Relaxed point defects in Ag2HgSiTeSe3 (Cm)

Each is one defect in a periodic cell, named by the atoms that it adds and removes. Nearby atoms may have rearranged, and its site needn't be the most stable one. Unless it was free, the lattice is the bulk crystal's, which may come from another functional.

One interstitial Si atom (Ag12Hg6Se18Si7Te6, charge +4), loosely relaxed in r2SCAN+rVV10:
49
Lattice="8.4033 -4.1255 -5.9521 4.3605 -8.2509 6.0479 -4.3605 -8.2509 -6.0479" pbc="T T T"
Hg 5.858 -12.333 -8.984
Se 4.157 -8.186 -7.837
Te 3.633 -12.453 -7.399
Ag 4.567 -14.766 -6.185
Ag -0.108 -10.632 -6.23
Ag 4.085 -10.085 -6.133
Ag 4.315 -6.443 -5.978
Se 2.299 -14.979 -4.662
Se 6.385 -5.641 -4.666
Se 6.534 -14.232 -4.613
Se 2.125 -6.273 -4.527
Se -2.248 -5.975 -4.487
Se 6.424 -18.664 -4.416
Se -2.033 -10.505 -4.444
Se 6.109 -10.448 -4.359
Se 2.081 -10.054 -4.264
Si 6.327 -12.499 -3.211
Si 4.118 -10.361 -3.174
Si 1.885 -8.008 -3.106
Si 6.138 -3.982 -3.086
Si 10.404 -16.52 -3.037
Hg 6.093 -16.413 -3.01
Hg 1.27 -13.335 -3.018
Hg 10.4 -12.588 -2.905
Hg 6.646 -7.488 -2.93
Hg 1.605 -4.193 -2.851
Se 4.239 -12.437 -2.116
Se 0.053 -8.052 -1.825
Se 4.255 -4.33 -1.848
Se 8.653 -8.521 -1.733
Te 4.073 -8.323 -1.639
Te 3.875 -16.453 -1.426
Te 8.088 -12.39 -1.448
Te -0.475 -12.188 -1.4
Te -0.61 -3.929 -1.302
Ag 0.129 -14.557 -0.088
Ag 0.406 -6.137 -0.12
Ag 4.442 -10.807 0.018
Ag 0.408 -9.832 -0.046
Ag 0.383 -1.605 0.099
Ag 4.283 -14.217 0.189
Ag 4.502 -5.82 0.223
Ag 8.641 -10.263 0.279
Se 2.292 -10.612 1.493
Se 6.433 -10.293 1.604
Se 2.273 -6.046 1.587
Si 6.331 -8.444 2.91
Si 2.085 -4.146 2.857
Se 4.47 -8.214 4.186

One interstitial Si atom (Ag12Hg6Se18Si7Te6, charge +3, atomic moments summing to 0.6 μB), relaxed in r2SCAN+rVV10:
49
Lattice="8.4033 -4.1255 -5.9521 4.3605 -8.2509 6.0479 -4.3605 -8.2509 -6.0479" pbc="T T T"
Hg 5.877 -12.351 -8.966
Se 4.213 -8.217 -7.789
Te 3.645 -12.358 -7.385
Ag 4.618 -14.64 -6.18
Ag -0.065 -10.594 -6.157
Ag 4.178 -10.044 -5.958
Ag 4.355 -6.45 -5.918
Se 2.303 -14.978 -4.709
Se 2.091 -6.307 -4.562
Se 6.443 -5.729 -4.581
Se 6.561 -14.295 -4.547
Se -2.094 -10.497 -4.472
Se -2.191 -5.97 -4.483
Se 6.391 -18.707 -4.447
Se 6.317 -10.47 -4.369
Se 1.952 -10.045 -4.333
Si 6.369 -12.496 -3.216
Si 4.095 -10.359 -3.238
Hg 1.248 -13.315 -3.112
Si 10.446 -8.243 -3.085
Si 1.825 -8.048 -3.141
Si 6.158 -4.014 -3.087
Si 10.44 -16.516 -3.032
Hg 6.134 -16.517 -2.938
Hg 10.414 -12.542 -2.933
Hg 1.695 -4.214 -2.889
Hg 6.363 -7.619 -2.796
Se 4.272 -12.484 -2.154
Se 0.011 -8.078 -1.821
Se 4.282 -4.267 -1.817
Se 8.628 -8.391 -1.718
Te 3.929 -8.309 -1.532
Te 3.858 -16.446 -1.432
Te 8.122 -12.417 -1.431
Te -0.459 -12.181 -1.438
Te -0.526 -3.97 -1.343
Ag 4.454 -10.821 -0.059
Ag 0.15 -14.521 -0.04
Ag 0.393 -9.83 -0.005
Ag 0.246 -6.234 -0.014
Ag 0.344 -1.622 0
Ag 4.295 -14.102 0.074
Ag 8.636 -10.207 0.179
Ag 4.456 -5.903 0.178
Se 2.322 -10.607 1.497
Se 6.439 -10.282 1.572
Se 2.237 -6.001 1.574
Si 6.342 -8.434 2.88
Se 4.489 -8.147 4.163

Se in place of one Ag atom (Ag11Hg6Se19Si6Te6, charge +1), loosely relaxed in r2SCAN+rVV10:
48
Lattice="8.4033 -4.1255 -5.9521 4.3605 -8.2509 6.0479 -4.3605 -8.2509 -6.0479" pbc="T T T"
Hg 6.059 -12.974 -8.611
Se 4.183 -8.093 -7.754
Te 3.725 -12.395 -7.357
Ag 0.151 -10.648 -6.054
Ag 4.418 -14.783 -5.967
Ag 4.237 -9.999 -6.003
Ag 4.151 -6.231 -5.867
Se 8.818 -19.202 -5.236
Se -2.134 -10.567 -4.667
Se 2.166 -14.66 -4.589
Se 6.489 -14.067 -4.558
Se 6.306 -10.494 -4.513
Se 1.896 -6.439 -4.528
Se 6.394 -6.024 -4.535
Se 2.099 -10.123 -4.446
Se 6.639 -18.809 -4.327
Se -2.076 -6.02 -3.946
Hg 10.238 -12.294 -3.209
Hg 1.8 -4.021 -3.217
Si 6.175 -12.296 -3.111
Si 1.889 -8.269 -3.131
Si 6.3 -4.281 -3.092
Si 10.411 -16.269 -2.998
Hg 6.033 -8.278 -2.992
Hg 1.797 -12.434 -2.942
Hg 6.043 -15.933 -2.782
Se 4.356 -4.092 -1.972
Se 8.559 -8.233 -1.882
Se 4.32 -12.411 -1.784
Se 0.108 -8.368 -1.693
Te -0.581 -12.776 -1.585
Te 3.763 -16.581 -1.471
Te 8.118 -12.265 -1.451
Te -0.384 -3.956 -1.513
Te 3.784 -8.23 -1.428
Ag 0.226 -10.584 -0.27
Ag 0.024 -6.294 -0.134
Ag 0.172 -1.528 -0.065
Ag 4.558 -10.544 0.031
Ag 9.066 -9.967 0.017
Ag 4.472 -5.87 -0.049
Ag 4.033 -14.296 0.089
Se 2.165 -5.925 1.298
Se 2.22 -10.522 1.392
Se 6.704 -10.047 1.393
Si 1.996 -4.146 2.728
Si 6.282 -8.246 2.774
Se 4.376 -8.211 3.932

Se in place of one Si atom (Ag12Hg6Se19Si5Te6, charge +1, atomic moments summing to 0.7 μB), relaxed in r2SCAN+rVV10:
48
Lattice="8.4033 -4.1255 -5.9521 4.3605 -8.2509 6.0479 -4.3605 -8.2509 -6.0479" pbc="T T T"
Hg 5.966 -12.387 -8.877
Se 4.216 -8.233 -7.84
Te 3.635 -12.494 -7.398
Ag 4.503 -10.175 -6.183
Ag 0.033 -10.754 -6.119
Ag 4.43 -6.351 -6.089
Ag 4.361 -14.804 -5.927
Se 2.207 -10.212 -4.84
Se 2.098 -6.295 -4.844
Se -2.078 -10.5 -4.494
Se -2.129 -5.993 -4.476
Se 6.393 -6.016 -4.452
Se 6.419 -18.812 -4.44
Se 2.178 -14.67 -4.42
Se 6.359 -14.217 -4.381
Se 6.344 -10.493 -4.407
Hg 1.679 -12.228 -3.253
Hg 1.682 -4.23 -3.273
Se 1.789 -8.229 -3.159
Si 10.455 -16.513 -3.059
Si 6.151 -12.35 -3.074
Si 6.151 -4.167 -3.118
Hg 6.025 -16.554 -2.958
Hg 10.293 -12.374 -3.009
Si 10.471 -8.208 -3.046
Hg 5.958 -8.224 -2.906
Se 4.222 -12.247 -1.897
Se 4.213 -4.246 -1.947
Se 8.562 -8.238 -1.823
Te -0.38 -12.372 -1.451
Se -0.096 -8.167 -1.548
Te -0.376 -4.115 -1.482
Te 8.066 -12.288 -1.381
Te 3.804 -16.537 -1.349
Te 3.849 -8.299 -1.187
Ag 4.28 -14.067 -0.115
Ag 0.212 -14.691 -0.01
Ag 4.565 -5.891 0.027
Ag 0.214 -1.834 0.03
Ag 4.566 -10.67 0.128
Ag 0.153 -10.129 0.101
Ag 8.775 -9.978 0.066
Ag 0.192 -6.29 0.197
Se 2.28 -10.557 1.525
Se 6.588 -10.055 1.596
Se 2.339 -5.915 1.558
Si 6.276 -8.251 2.966
Se 4.392 -8.274 4.222

Te in place of one Ag atom (Ag11Hg6Se18Si6Te7, charge +1), relaxed in r2SCAN+rVV10:
48
Lattice="8.4033 -4.1255 -5.9521 4.3605 -8.2509 6.0479 -4.3605 -8.2509 -6.0479" pbc="T T T"
Hg 6.069 -13.016 -8.581
Se 4.192 -8.121 -7.739
Te 3.721 -12.392 -7.366
Ag 0.156 -10.668 -6.056
Ag 4.428 -14.785 -6
Ag 4.238 -10.014 -5.974
Ag 4.131 -6.239 -5.894
Se -2.133 -10.557 -4.678
Se 2.175 -14.653 -4.611
Se 6.485 -14.065 -4.56
Se 6.309 -10.497 -4.495
Se 1.911 -6.438 -4.506
Se 6.348 -6.018 -4.523
Se 2.087 -10.12 -4.44
Se 6.632 -18.786 -4.341
Se -1.886 -5.985 -3.775
Hg 10.189 -12.251 -3.27
Hg 1.765 -4.029 -3.206
Si 6.165 -12.302 -3.098
Si 1.877 -8.27 -3.12
Si 6.288 -4.254 -3.107
Hg 6.005 -8.276 -2.98
Si 10.451 -16.229 -2.934
Hg 1.808 -12.446 -2.946
Hg 6.045 -15.92 -2.764
Se 4.342 -4.088 -1.984
Se 8.543 -8.24 -1.914
Se 4.312 -12.434 -1.764
Se 0.109 -8.386 -1.666
Te -0.596 -12.792 -1.625
Te 3.751 -16.585 -1.47
Te 8.112 -12.269 -1.449
Te 3.765 -8.246 -1.414
Te -0.359 -3.858 -1.433
Ag 0.236 -10.631 -0.261
Ag -0.028 -6.25 -0.205
Ag 4.472 -5.876 -0.071
Ag 4.536 -10.563 0.048
Ag 9.048 -9.96 0.013
Ag 0.125 -1.485 0.016
Ag 4.041 -14.347 0.105
Te 0.65 -15.083 0.572
Se 2.13 -5.908 1.24
Se 2.213 -10.52 1.41
Se 6.689 -10.056 1.385
Si 6.274 -8.242 2.749
Si 1.977 -4.142 2.689
Se 4.342 -8.274 3.868

Ag in place of one Se atom (Ag13Hg6Se17Si6Te6, charge +1), loosely relaxed in r2SCAN+rVV10:
48
Lattice="8.4033 -4.1255 -5.9521 4.3605 -8.2509 6.0479 -4.3605 -8.2509 -6.0479" pbc="T T T"
Hg 5.452 -11.566 -10.032
Te 3.926 -12.383 -7.69
Se 4.275 -8.123 -7.721
Ag 4.3 -14.609 -6.09
Ag 4.33 -10.173 -6.099
Ag 0.122 -10.561 -5.94
Ag 4.077 -6.337 -5.768
Ag -0.727 -6.498 -5.481
Se 2.168 -14.632 -4.525
Se 6.359 -14.161 -4.538
Se 2.21 -10.083 -4.483
Se 1.787 -6.394 -4.474
Se 6.308 -5.914 -4.494
Se 6.446 -18.714 -4.391
Se 6.341 -10.557 -4.449
Se -2.002 -10.537 -4.388
Hg 10.259 -12.413 -3.263
Si 6.178 -12.388 -3.086
Si 1.934 -8.269 -3.113
Si 6.228 -4.11 -3.067
Hg 6.144 -16.311 -2.977
Hg 6.168 -8.239 -2.987
Hg 1.934 -3.993 -3.008
Hg 2.06 -12.329 -2.909
Si 10.577 -16.323 -2.804
Ag -1.023 -6.102 -2.754
Se 0.009 -8.399 -1.905
Se 8.633 -8.314 -1.77
Se 4.368 -4.105 -1.775
Se 4.424 -12.691 -1.653
Te 3.842 -16.555 -1.468
Te -0.337 -12.478 -1.515
Te 8.158 -12.459 -1.478
Te 3.865 -8.283 -1.46
Te -0.243 -3.831 -1.224
Ag -0.164 -14.948 -0.285
Ag 4.557 -10.632 -0.11
Ag 0.108 -6.448 -0.102
Ag 0.191 -10.192 0.036
Ag 8.841 -10.208 -0.004
Ag 4.488 -6.002 -0.011
Ag 0.326 -1.404 0.358
Se 2.34 -10.718 1.44
Se 6.585 -10.075 1.434
Se 2.232 -5.977 1.412
Si 6.35 -8.247 2.809
Si 2.07 -4.175 2.846
Se 4.424 -8.525 3.991

Ag in place of one Se atom (Ag13Hg6Se17Si6Te6, charge -1), loosely relaxed in r2SCAN+rVV10:
48
Lattice="8.4033 -4.1255 -5.9521 4.3605 -8.2509 6.0479 -4.3605 -8.2509 -6.0479" pbc="T T T"
Si 6.249 -8.296 -8.884
Te 4.136 -12.299 -7.906
Se 4.346 -8.166 -7.566
Ag 7.807 -19.235 -6.455
Ag 4.283 -14.391 -6.202
Ag 4.242 -10.328 -6.04
Ag 8.42 -14.404 -5.877
Ag -0.074 -10.595 -5.798
Ag 4.102 -6.325 -5.683
Ag 8.666 -5.408 -5.547
Hg -2.747 -7.089 -4.89
Se 2.195 -14.609 -4.571
Se 2.136 -10.064 -4.482
Se 6.241 -14.248 -4.442
Se 6.327 -10.586 -4.444
Se 6.305 -5.918 -4.39
Se 6.364 -18.748 -4.343
Se -2.088 -10.455 -4.204
Se 1.909 -6.333 -4.229
Si 6.178 -12.411 -3.082
Ag -0.827 -6.193 -3.075
Hg 1.968 -12.339 -2.982
Si 1.967 -8.301 -3.024
Si 6.29 -4.102 -2.982
Hg 6.266 -8.27 -2.945
Hg 6.32 -16.442 -2.775
Hg 1.985 -3.746 -2.655
Se 0.049 -8.429 -1.828
Se 4.371 -12.493 -1.677
Se 8.674 -8.305 -1.679
Se 4.456 -4.153 -1.62
Te 3.847 -16.633 -1.494
Te -0.357 -12.568 -1.499
Te 8.167 -12.549 -1.533
Te 3.936 -8.343 -1.43
Te -0.315 -3.706 -1.099
Ag -0.028 -6.317 -0.261
Ag 8.856 -10.342 -0.073
Ag 4.376 -6.104 0.125
Ag 4.235 -14.47 0.153
Ag 4.467 -10.617 0.157
Se 2.079 -5.941 1.394
Se 2.189 -10.797 1.464
Se 6.64 -10.085 1.454
Hg 1.867 -8.338 2.563
Si 6.359 -8.221 2.773
Si 2.067 -4.163 2.859
Se 4.399 -8.633 3.81

Ag in place of one Te atom (Ag13Hg6Se18Si6Te5, charge +1), relaxed in r2SCAN+rVV10:
48
Lattice="8.4033 -4.1255 -5.9521 4.3605 -8.2509 6.0479 -4.3605 -8.2509 -6.0479" pbc="T T T"
Hg 6.029 -12.394 -8.992
Se 4.168 -8.42 -7.804
Ag 3.665 -12.427 -7.486
Ag 0.034 -10.591 -6.072
Ag 4.317 -6.512 -6.042
Ag 4.388 -10.099 -5.897
Ag 4.434 -14.719 -5.834
Se 2.134 -14.618 -4.575
Se -2.156 -10.506 -4.56
Se 2.106 -10.133 -4.555
Se 6.245 -18.79 -4.532
Se 2.16 -6.437 -4.506
Se -2.203 -5.986 -4.518
Se 6.399 -5.944 -4.529
Se 6.482 -14.213 -4.426
Se 6.404 -10.546 -4.414
Si 1.961 -8.286 -3.177
Si 6.206 -12.389 -3.06
Si 10.455 -8.189 -3.078
Si 6.245 -4.111 -3.136
Hg 6.05 -16.555 -3.023
Si 10.413 -16.54 -3.046
Hg 1.871 -12.382 -2.991
Hg 6.022 -8.146 -3.038
Hg 1.84 -4.111 -3.016
Hg 10.392 -12.39 -2.935
Se 4.346 -12.439 -1.763
Se 0.113 -8.171 -1.84
Se 8.555 -7.996 -1.817
Se 4.37 -4.177 -1.842
Te 3.808 -16.498 -1.455
Te -0.43 -12.365 -1.466
Te -0.45 -4.142 -1.459
Te 8.116 -12.382 -1.375
Te 3.815 -8.349 -1.434
Ag 0.216 -10.053 -0.1
Ag 8.573 -9.941 -0.125
Ag 0.172 -1.787 -0.102
Ag 4.384 -6.013 -0.021
Ag 0.067 -14.661 0.055
Ag 4.397 -14.268 0.13
Ag 4.403 -10.617 0.114
Ag 0.199 -6.386 0.066
Se 2.169 -10.587 1.545
Se 6.504 -10.069 1.536
Se 2.237 -5.919 1.557
Si 6.325 -8.21 2.854
Se 4.466 -8.169 4.159

Ag in place of one Te atom (Ag13Hg6Se18Si6Te5, charge -1), loosely relaxed in r2SCAN+rVV10:
48
Lattice="8.4033 -4.1255 -5.9521 4.3605 -8.2509 6.0479 -4.3605 -8.2509 -6.0479" pbc="T T T"
Hg 6.007 -12.301 -7.774
Se 4.131 -8.471 -7.834
Ag 3.331 -12.545 -7.541
Ag 4.231 -6.519 -6.182
Ag 4.522 -10.428 -6.127
Ag 4.489 -14.552 -5.957
Ag -0.052 -10.497 -5.973
Se 2.23 -10.131 -4.69
Se 6.24 -5.874 -4.652
Se 6.213 -18.824 -4.613
Se 2.143 -14.607 -4.64
Se 2.152 -6.406 -4.54
Se 6.502 -14.227 -4.399
Se 6.485 -10.523 -4.416
Se -2.109 -10.325 -4.345
Se -2.154 -6.117 -4.325
Si 2.121 -8.288 -3.271
Hg 6.047 -16.638 -3.075
Si 10.38 -16.577 -3.081
Si 6.259 -12.366 -3.085
Hg 1.896 -12.325 -3.106
Hg 6.193 -8.074 -3.125
Si 6.011 -4.114 -3.138
Hg 10.431 -12.297 -2.971
Hg 1.693 -4.141 -2.899
Se 0.308 -8.352 -1.927
Se 4.101 -4.032 -1.868
Se 4.371 -12.455 -1.814
Se 8.628 -8.038 -1.808
Te 3.811 -16.443 -1.51
Te -0.362 -12.46 -1.511
Te 3.976 -8.294 -1.532
Te 8.147 -12.359 -1.394
Te -0.585 -4.113 -1.375
Ag 0.23 -10.173 -0.073
Ag 8.514 -9.942 -0.068
Ag 0.228 -6.49 -0.122
Ag 4.406 -5.919 -0.115
Ag 4.36 -10.597 0.004
Ag 0.193 -14.706 0.133
Ag 0.255 -1.809 0.082
Ag 4.302 -14.221 0.169
Se 6.419 -10.059 1.528
Se 2.225 -5.877 1.471
Se 2.202 -10.57 1.579
Si 6.3 -8.197 2.82
Si 2.104 -4.012 2.82
Se 4.487 -8.224 4.202

Ag in place of one Te atom (Ag13Hg6Se18Si6Te5, charge -3), loosely relaxed in r2SCAN+rVV10:
48
Lattice="8.4033 -4.1255 -5.9521 4.3605 -8.2509 6.0479 -4.3605 -8.2509 -6.0479" pbc="T T T"
Hg 5.388 -12.387 -7.858
Se 4.133 -8.433 -7.766
Ag 2.628 -12.346 -6.709
Ag 4.494 -14.34 -5.956
Ag 4.584 -10.372 -6.013
Ag 4.27 -6.5 -6.008
Ag 0.099 -10.723 -5.845
Se 2.246 -15.153 -4.66
Se 2.356 -9.657 -4.664
Se 6.218 -18.839 -4.571
Se 2.039 -6.187 -4.562
Se 6.303 -5.878 -4.466
Se 6.581 -14.23 -4.42
Se 6.557 -10.54 -4.328
Se -2.098 -10.393 -4.336
Se -2.201 -6.106 -4.33
Hg 1.729 -12.384 -4.026
Si 2.087 -8.007 -3.186
Hg 6.059 -16.615 -3.068
Si 10.357 -16.578 -3.058
Si 6.274 -12.418 -3.045
Si 6.096 -4.066 -2.971
Hg 10.567 -12.388 -2.943
Hg 6.226 -8.107 -2.929
Hg 1.487 -4.204 -2.901
Se 0.141 -8.161 -2.054
Se 4.283 -12.461 -2.003
Se 4.019 -4.041 -1.959
Te -0.113 -12.368 -1.699
Se 8.717 -8.072 -1.658
Te 3.856 -16.646 -1.403
Te 8.235 -12.395 -1.422
Te 3.919 -8.071 -1.396
Te -0.69 -4.17 -1.264
Ag 4.26 -10.581 -0.212
Ag 0.282 -10.011 -0.229
Ag 4.18 -14.182 -0.009
Ag 8.426 -10.042 0.043
Ag 0.307 -6.611 -0.021
Ag 0.136 -14.481 0.07
Ag 4.532 -5.644 0.064
Ag 0.227 -1.901 0.132
Se 2.178 -10.596 1.546
Se 6.258 -10.359 1.538
Se 2.274 -5.911 1.546
Si 6.356 -8.526 2.89
Si 2.155 -4.043 2.913
Se 4.562 -8.284 4.31

Ag in place of one Te atom (Ag13Hg6Se18Si6Te5, charge -2, atomic moments summing to 0.6 μB), relaxed in r2SCAN+rVV10:
48
Lattice="8.4033 -4.1255 -5.9521 4.3605 -8.2509 6.0479 -4.3605 -8.2509 -6.0479" pbc="T T T"
Hg 5.389 -12.361 -7.853
Se 4.16 -8.408 -7.749
Ag 2.637 -12.342 -6.663
Ag 4.552 -14.374 -6.004
Ag 4.595 -10.333 -6.015
Ag 4.367 -6.482 -5.996
Ag 0.022 -10.729 -5.89
Se 2.232 -14.966 -4.686
Se 2.292 -9.849 -4.7
Se 2.09 -6.327 -4.598
Se 6.279 -18.836 -4.504
Se 6.574 -14.225 -4.402
Se 6.368 -5.868 -4.429
Se 6.562 -10.546 -4.341
Se -2.131 -10.388 -4.346
Se -2.186 -6.115 -4.307
Hg 1.638 -12.385 -3.795
Si 2.057 -8.126 -3.196
Hg 6.076 -16.596 -3.039
Si 10.379 -16.579 -3.046
Si 6.262 -12.407 -3.032
Hg 10.49 -12.386 -2.98
Hg 6.201 -8.132 -2.969
Hg 1.546 -4.212 -3.039
Si 6.104 -4.075 -2.931
Se 0.112 -8.241 -2.091
Se 4.28 -12.454 -1.972
Se 4.009 -4.067 -1.943
Se 8.682 -8.098 -1.671
Te -0.216 -12.36 -1.628
Te 3.835 -16.577 -1.428
Te 8.213 -12.397 -1.395
Te 3.893 -8.127 -1.436
Te -0.592 -4.178 -1.327
Ag 4.296 -10.588 -0.169
Ag 0.28 -9.983 -0.18
Ag 0.279 -6.646 -0.083
Ag 4.201 -14.149 0.049
Ag 0.179 -14.51 0.084
Ag 8.535 -10.057 0.057
Ag 4.504 -5.639 0.07
Ag 0.238 -1.883 0.05
Se 2.191 -10.604 1.546
Se 6.323 -10.217 1.521
Se 2.233 -5.914 1.518
Si 6.328 -8.399 2.892
Si 2.106 -4.048 2.886
Se 4.516 -8.223 4.267

Ag in place of one Hg atom (Ag13Hg5Se18Si6Te6, charge -1), relaxed in r2SCAN+rVV10:
48
Lattice="8.4033 -4.1255 -5.9521 4.3605 -8.2509 6.0479 -4.3605 -8.2509 -6.0479" pbc="T T T"
Ag 6.037 -12.369 -9.09
Se 4.231 -8.241 -7.82
Te 3.775 -12.398 -7.53
Ag 4.286 -14.638 -5.999
Ag 0.036 -10.549 -5.97
Ag 4.286 -10.155 -6.037
Ag 4.295 -6.44 -5.957
Se 6.339 -18.791 -4.472
Se 2.106 -14.661 -4.498
Se 6.367 -14.201 -4.491
Se -2.144 -10.546 -4.508
Se 6.361 -10.537 -4.491
Se 2.127 -10.066 -4.505
Se 2.098 -6.416 -4.499
Se -2.136 -5.943 -4.507
Se 6.354 -5.933 -4.477
Si 10.442 -16.495 -3.101
Si 6.194 -12.367 -3.136
Si 1.922 -8.245 -3.126
Si 10.448 -8.244 -3.102
Si 6.218 -4.115 -3.078
Hg 6.127 -16.493 -2.987
Hg 10.375 -12.366 -2.956
Hg 1.85 -12.347 -3.021
Hg 6.141 -8.232 -2.994
Hg 1.869 -4.133 -2.975
Se 0.041 -8.242 -1.896
Se 4.341 -12.374 -1.82
Se 8.599 -8.267 -1.77
Se 4.332 -4.104 -1.8
Te -0.435 -12.405 -1.474
Te 3.848 -8.267 -1.455
Te -0.444 -4.126 -1.468
Te 3.837 -16.507 -1.445
Te 8.073 -12.404 -1.425
Ag 0.164 -10.065 -0.062
Ag 4.381 -14.197 0.04
Ag 4.407 -10.558 0.048
Ag 8.648 -10.122 0.043
Ag 0.175 -6.46 -0.016
Ag 4.413 -5.964 0.008
Ag 0.175 -1.852 0.019
Ag 0.172 -14.675 0.059
Se 2.197 -10.519 1.506
Se 2.219 -5.97 1.508
Se 6.465 -10.074 1.559
Si 6.295 -8.238 2.912
Se 4.448 -8.246 4.236

Hg in place of one Se atom (Ag12Hg7Se17Si6Te6, charge +2), relaxed in r2SCAN+rVV10:
48
Lattice="8.4033 -4.1255 -5.9521 4.3605 -8.2509 6.0479 -4.3605 -8.2509 -6.0479" pbc="T T T"
Hg 5.951 -12.857 -8.896
Se 4.186 -8.058 -7.823
Te 3.772 -12.211 -7.415
Ag 4.321 -14.568 -6.063
Ag 0.258 -10.691 -5.951
Ag 4.356 -9.841 -5.983
Ag 4.235 -6.388 -5.777
Se -2.056 -10.71 -4.603
Hg -2.241 -6.112 -4.554
Se 2.148 -14.645 -4.526
Se 6.482 -18.713 -4.373
Se 6.332 -14.198 -4.445
Se 6.347 -10.549 -4.442
Se 2.2 -10.051 -4.437
Se 1.967 -6.354 -4.441
Se 6.409 -5.942 -4.438
Hg 10.196 -12.383 -3.169
Si 6.168 -12.369 -3.071
Si 1.88 -8.23 -3.107
Si 6.247 -4.103 -3.089
Hg 1.805 -3.951 -3.082
Hg 5.947 -16.4 -2.953
Hg 1.876 -12.401 -3.014
Si 10.455 -8.356 -3.034
Si 10.456 -16.298 -2.933
Hg 6.073 -8.289 -2.949
Se 4.342 -4.066 -1.872
Se 8.594 -8.263 -1.751
Se -0.005 -8.207 -1.824
Se 4.322 -12.353 -1.734
Te 3.704 -16.661 -1.372
Te -0.383 -12.398 -1.448
Te 8.11 -12.435 -1.405
Te 3.785 -8.18 -1.417
Te -0.402 -4.054 -1.423
Ag -0.136 -14.896 -0.242
Ag 4.509 -14.414 -0.182
Ag 4.543 -10.439 0.02
Ag 8.895 -10.165 0.001
Ag 0.111 -10.046 0.014
Ag 0.135 -6.37 0.032
Ag 4.489 -5.872 -0.029
Ag 0.215 -1.689 0.093
Se 2.253 -10.602 1.396
Se 6.634 -10.035 1.469
Se 2.274 -5.988 1.47
Si 6.284 -8.233 2.846
Se 4.361 -8.465 4.015

Hg in place of one Se atom (Ag12Hg7Se17Si6Te6, charge -4), loosely relaxed in r2SCAN+rVV10:
48
Lattice="8.4033 -4.1255 -5.9521 4.3605 -8.2509 6.0479 -4.3605 -8.2509 -6.0479" pbc="T T T"
Hg 5.641 -12.07 -9.745
Te 3.845 -12.357 -7.463
Se 4.2 -8.1 -7.51
Ag 4.386 -5.951 -5.976
Ag 4.3 -14.677 -5.924
Ag 0.502 -10.992 -5.842
Ag 3.975 -10.179 -5.773
Se 6.418 -10.514 -4.637
Se 2.324 -6.946 -4.571
Se 6.473 -14.165 -4.466
Se -1.872 -10.541 -4.534
Se 6.453 -18.754 -4.36
Se 6.406 -5.868 -4.376
Se 2.23 -14.529 -4.212
Hg 0.66 -4.463 -4.065
Se 2.176 -10.657 -3.928
Si 6.375 -12.27 -3.166
Si 10.367 -8.177 -3.168
Si 1.972 -8.57 -3.088
Hg 5.923 -8.345 -3.064
Si 6.201 -4.08 -2.951
Hg 6.246 -16.362 -2.847
Si 10.387 -16.242 -2.845
Se -0.018 -8.34 -2.018
Se 8.417 -8.07 -1.984
Se 4.239 -4.159 -1.888
Se 4.681 -12.23 -1.737
Hg 2.047 -13.384 -1.54
Te 8.266 -12.023 -1.453
Te 3.928 -16.757 -1.369
Te -0.797 -12.616 -1.384
Te 3.812 -8.239 -1.301
Te -0.462 -3.939 -1.314
Ag 4.785 -14.421 -0.264
Ag 0.184 -10.266 -0.259
Ag 0.193 -6.463 -0.311
Ag 0.182 -15.144 0.074
Ag 8.883 -9.58 0.113
Ag 4.686 -5.819 0.108
Ag 0.297 -1.729 0.23
Ag 4.352 -10.408 0.363
Hg 2.326 -13.718 1.228
Se 2.189 -5.801 1.279
Se 6.706 -10.068 1.533
Se 2.012 -10.266 1.688
Si 6.474 -8.299 2.866
Hg 2.119 -7.846 2.934
Se 4.534 -8.49 4.045

Hg in place of one Se atom (Ag12Hg7Se17Si6Te6, charge +1, atomic moments summing to 0.6 μB), loosely relaxed in r2SCAN+rVV10:
48
Lattice="8.4033 -4.1255 -5.9521 4.3605 -8.2509 6.0479 -4.3605 -8.2509 -6.0479" pbc="T T T"
Hg 5.952 -12.739 -9.005
Se 4.212 -8.026 -7.782
Te 3.764 -12.243 -7.425
Ag 4.336 -14.584 -6.047
Ag 0.235 -10.68 -5.959
Ag 4.331 -9.867 -6
Ag 4.231 -6.346 -5.766
Se -2.047 -10.716 -4.595
Hg -2.279 -6.187 -4.576
Se 2.147 -14.625 -4.535
Se 6.351 -10.546 -4.459
Se 6.497 -18.724 -4.392
Se 6.341 -14.197 -4.433
Se 2.187 -10.057 -4.432
Se 1.977 -6.346 -4.41
Se 6.409 -5.937 -4.432
Si 6.168 -12.362 -3.078
Hg 10.189 -12.411 -3.138
Si 10.46 -8.353 -3.05
Si 1.887 -8.229 -3.096
Si 6.242 -4.097 -3.094
Si 10.444 -16.393 -3.037
Hg 1.866 -12.401 -2.983
Hg 6.089 -8.286 -2.964
Hg 1.769 -3.954 -2.991
Hg 6.066 -16.425 -2.866
Se 4.337 -4.083 -1.872
Se 0.002 -8.223 -1.82
Se 8.599 -8.243 -1.765
Se 4.317 -12.343 -1.742
Te 3.735 -16.63 -1.403
Te -0.402 -12.434 -1.427
Te 8.084 -12.377 -1.394
Te 3.804 -8.197 -1.419
Te -0.459 -4.02 -1.395
Ag -0.092 -14.962 -0.271
Ag 4.542 -14.372 -0.164
Ag 0.11 -10.069 0.005
Ag 8.89 -10.111 0.018
Ag 0.135 -6.34 -0.014
Ag 4.456 -5.88 -0.008
Ag 4.507 -10.473 0.062
Ag 0.225 -1.689 0.104
Se 2.23 -10.54 1.407
Se 6.627 -10.059 1.464
Se 2.243 -6.003 1.48
Si 6.309 -8.237 2.817
Se 4.385 -8.486 3.972
